Relaxed structures from a DFT study of one Cu atom on free-standing monolayer 1H-WSe2 with a vacancy of one W and all its six Se neighbours

They can include metastable forms and reference structures, such as a clean host or a free molecule. Learned potentials proposed many of the starting structures, and made any amorphous part.

A slab (CuSe48W26, net moment 1 μB), relaxed in r2SCAN+rVV10:
75
Lattice="14.8463 8.5715 0 -14.8463 8.5715 0 0 0 17" pbc="T T F"
Se -1.619 4.666 6.83
Se 1.588 4.689 6.821
Se 8.249 4.77 6.847
Se -10 7.613 6.822
Se -6.622 7.615 6.846
Se -3.296 7.619 6.845
Se -0.015 7.628 6.844
Se 3.278 7.612 6.846
Se 6.612 7.609 6.844
Se 10.029 7.647 6.85
Se -4.957 10.505 6.844
Se 4.943 10.491 6.845
Se 8.318 10.461 6.847
Se -1.635 10.556 6.848
Se 6.592 13.328 6.844
Se -3.216 13.445 6.849
Se 3.225 13.42 6.83
Se 2.937 1.703 6.9
Se -3.02 1.773 6.864
Se -4.914 4.707 6.852
Se 4.888 4.693 6.857
Se -8.346 10.469 6.857
Se 1.613 10.545 6.851
Se 0.019 13.652 6.864
W -1.36 2.823 8.5
W 4.784 2.77 8.5
W 1.318 2.878 8.5
W -6.588 5.694 8.5
W -3.275 5.684 8.5
W -0.023 5.685 8.5
W 3.251 5.677 8.5
W 6.572 5.693 8.5
W 9.937 5.744 8.5
W -11.704 8.285 8.5
Cu 14.43 8.334 8.503
W 11.773 8.433 8.5
W -8.312 8.56 8.5
W -4.959 8.581 8.5
W -1.653 8.613 8.5
W 1.63 8.602 8.5
W 4.946 8.57 8.5
W 8.298 8.56 8.5
W -6.637 11.428 8.5
W 6.626 11.416 8.5
W 10.013 11.36 8.5
W -3.291 11.489 8.5
W 3.278 11.477 8.5
W -0.009 11.574 8.5
W 4.905 14.292 8.5
W -1.663 14.561 8.501
W 1.758 14.564 8.5
Se 2.937 1.703 10.101
Se -3.019 1.773 10.136
Se -4.914 4.707 10.148
Se 4.888 4.693 10.143
Se -8.346 10.469 10.143
Se 1.613 10.545 10.149
Se 0.019 13.652 10.137
Se -1.618 4.666 10.17
Se 1.587 4.689 10.179
Se 8.249 4.77 10.153
Se -10 7.613 10.178
Se -6.622 7.615 10.155
Se -3.296 7.619 10.155
Se -0.015 7.628 10.156
Se 3.278 7.613 10.155
Se 6.612 7.609 10.156
Se 10.029 7.647 10.15
Se -4.957 10.505 10.156
Se 4.943 10.491 10.155
Se 8.318 10.461 10.153
Se -1.635 10.556 10.153
Se 6.592 13.328 10.156
Se -3.216 13.444 10.151
Se 3.225 13.42 10.171

A slab (CuSe48W26, net moment 1 μB), relaxed in r2SCAN+rVV10:
75
Lattice="14.8463 8.5715 0 -14.8463 8.5715 0 0 0 17" pbc="T T F"
Se -1.578 4.703 6.823
Se 1.567 4.761 6.791
Se -9.971 7.602 6.792
Se -6.607 7.615 6.848
Se 9.935 7.617 6.811
Se 3.261 7.667 6.848
Se -3.314 13.419 6.81
Se 3.255 13.477 6.822
Se -2.926 1.701 6.919
Se 2.953 1.739 6.891
Se -4.873 4.695 6.865
Se 4.854 4.707 6.862
Se -8.219 4.764 6.854
Se 8.188 4.763 6.852
Se -3.283 7.629 6.855
Se 6.579 7.636 6.853
Se -0.015 7.696 6.854
Se -8.374 10.476 6.863
Se -4.974 10.503 6.853
Se 4.936 10.538 6.855
Se 8.348 10.479 6.875
Se -1.628 10.615 6.876
Se 1.599 10.628 6.865
Se -0.02 13.813 6.919
W -4.777 2.783 8.517
W 4.748 2.777 8.51
W -1.269 2.918 8.523
W 1.326 2.963 8.496
W -9.901 5.744 8.508
W -6.553 5.699 8.509
W -3.247 5.685 8.509
W -0.007 5.748 8.509
W 3.232 5.723 8.496
W 6.527 5.713 8.506
W 9.876 5.737 8.508
W -11.65 8.289 8.496
W 11.588 8.293 8.517
W -8.305 8.562 8.496
W -4.955 8.583 8.507
W 4.925 8.614 8.507
W 8.277 8.56 8.51
W -1.66 8.654 8.512
W 1.628 8.672 8.509
W -6.665 11.42 8.506
W 6.634 11.432 8.512
W -3.326 11.513 8.51
W 3.27 11.541 8.509
W -0.009 11.667 8.517
W -1.901 14.512 8.517
W 1.863 14.636 8.522
Cu 0.693 0.445 9.054
Se 2.902 1.711 10.139
Se 4.847 4.712 10.146
Se 11.916 10.254 10.11
Se -8.373 10.467 10.146
Se -0.038 13.82 10.11
Se -4.875 4.701 10.16
Se -1.579 4.71 10.195
Se 1.587 4.748 10.187
Se -8.22 4.767 10.166
Se 8.185 4.761 10.16
Se -9.973 7.626 10.186
Se -6.614 7.62 10.159
Se -3.287 7.632 10.164
Se 6.575 7.633 10.162
Se 9.926 7.609 10.208
Se -0.012 7.694 10.166
Se 3.262 7.659 10.159
Se -4.979 10.502 10.162
Se 4.936 10.533 10.164
Se 8.343 10.476 10.153
Se -1.633 10.613 10.153
Se 1.602 10.624 10.159
Se -3.325 13.416 10.209
Se 3.26 13.472 10.195

A slab (CuSe48W26, net moment 1 μB), relaxed in r2SCAN+rVV10:
75
Lattice="14.8463 8.5715 0 -14.8463 8.5715 0 0 0 17" pbc="T T F"
Se -1.6 4.744 6.81
Se 1.598 4.744 6.81
Se -10.015 7.598 6.822
Se 10.013 7.598 6.822
Se -4.979 10.499 6.848
Se 4.978 10.499 6.848
Se -3.309 13.418 6.792
Se 3.307 13.418 6.792
Se -2.906 1.696 6.918
Se 2.904 1.695 6.918
Se -8.206 4.749 6.854
Se -4.871 4.686 6.875
Se 4.869 4.686 6.875
Se 8.204 4.749 6.854
Se -6.629 7.612 6.855
Se -3.295 7.641 6.853
Se 3.293 7.641 6.853
Se 6.627 7.612 6.855
Se -0.001 7.684 6.852
Se -8.375 10.457 6.865
Se 8.373 10.457 6.865
Se -1.619 10.598 6.863
Se 1.617 10.598 6.863
Se -0.001 13.728 6.891
W -4.769 2.758 8.517
W 4.767 2.758 8.517
W -1.359 2.975 8.516
W 1.357 2.975 8.516
W -9.896 5.715 8.509
W -6.553 5.694 8.512
W -3.244 5.707 8.51
W -0.001 5.734 8.508
W 3.243 5.707 8.51
W 6.551 5.694 8.513
W 9.894 5.715 8.509
W -11.715 8.224 8.522
W 11.713 8.225 8.522
W -8.33 8.553 8.509
W -4.968 8.584 8.507
W -1.655 8.646 8.506
W 1.653 8.646 8.506
W 4.966 8.584 8.507
W 8.329 8.553 8.509
W -6.666 11.409 8.509
W 6.664 11.409 8.509
W -3.311 11.495 8.496
W 3.309 11.495 8.496
W -0.001 11.654 8.51
W -1.874 14.527 8.496
W 1.872 14.527 8.497
Cu -0.001 16.332 9.057
Se -2.89 1.708 10.11
Se 2.888 1.707 10.11
Se -1.627 10.602 10.146
Se 1.625 10.602 10.147
Se -0.001 13.785 10.14
Se -8.209 4.748 10.167
Se -4.871 4.692 10.153
Se 4.869 4.692 10.153
Se 8.207 4.748 10.167
Se -1.596 4.755 10.208
Se 1.595 4.755 10.208
Se -10.009 7.596 10.195
Se -6.625 7.614 10.164
Se -3.293 7.645 10.162
Se 3.291 7.645 10.162
Se 6.623 7.614 10.164
Se 10.007 7.596 10.195
Se -0.001 7.687 10.16
Se -8.37 10.456 10.159
Se -4.972 10.501 10.16
Se 4.97 10.501 10.16
Se 8.368 10.456 10.16
Se -3.288 13.408 10.187
Se 3.286 13.408 10.187

A slab (CuSe48W26, net moment 3 μB), relaxed in r2SCAN+rVV10:
75
Lattice="14.8463 8.5715 0 -14.8463 8.5715 0 0 0 17" pbc="T T F"
Se -1.604 4.686 6.832
Se 1.608 4.686 6.832
Se -8.25 4.765 6.845
Se 8.253 4.765 6.845
Se -10.029 7.635 6.842
Se -6.621 7.612 6.846
Se -3.289 7.62 6.843
Se 0.002 7.633 6.842
Se 3.293 7.621 6.843
Se 6.625 7.612 6.846
Se 10.033 7.635 6.842
Se -4.955 10.498 6.845
Se 4.958 10.498 6.844
Se -3.226 13.423 6.836
Se 3.228 13.424 6.836
Se -2.955 1.726 6.878
Se 2.958 1.725 6.879
Se -4.895 4.7 6.854
Se 4.898 4.699 6.853
Se -8.341 10.467 6.854
Se 8.344 10.467 6.855
Se -1.621 10.551 6.852
Se 1.625 10.551 6.852
Se 0.002 13.661 6.864
W -4.791 2.777 8.5
W -1.345 2.846 8.5
W 1.349 2.847 8.5
W 4.794 2.777 8.5
W -6.578 5.692 8.5
W -3.265 5.69 8.5
W 0.002 5.696 8.5
W 3.269 5.69 8.5
W 6.581 5.692 8.5
W -11.775 8.336 8.5
W 11.78 8.337 8.5
W -8.311 8.56 8.5
W -4.955 8.576 8.5
W -1.642 8.606 8.5
W 1.646 8.606 8.5
W 4.958 8.577 8.5
W 8.315 8.56 8.5
W -6.636 11.424 8.5
W 6.638 11.424 8.5
W -3.285 11.48 8.5
W 3.289 11.48 8.5
W 0.002 11.58 8.5
W -4.904 14.305 8.5
W 4.907 14.305 8.5
W -1.724 14.556 8.5
W 1.728 14.558 8.5
Cu -0.008 16.784 8.5
Se -2.955 1.726 10.122
Se 2.958 1.725 10.121
Se -4.895 4.7 10.146
Se 4.898 4.7 10.147
Se -8.341 10.467 10.146
Se 8.344 10.467 10.145
Se -1.622 10.55 10.148
Se 1.625 10.551 10.148
Se 0.002 13.661 10.136
Se -1.604 4.686 10.168
Se 1.608 4.686 10.168
Se -8.25 4.765 10.155
Se 8.253 4.765 10.155
Se -10.029 7.635 10.158
Se -6.621 7.612 10.154
Se -3.289 7.62 10.157
Se 0.002 7.633 10.158
Se 3.293 7.621 10.157
Se 6.624 7.612 10.154
Se 10.033 7.635 10.158
Se -4.955 10.498 10.155
Se 4.958 10.498 10.155
Se -3.225 13.423 10.164
Se 3.228 13.424 10.164
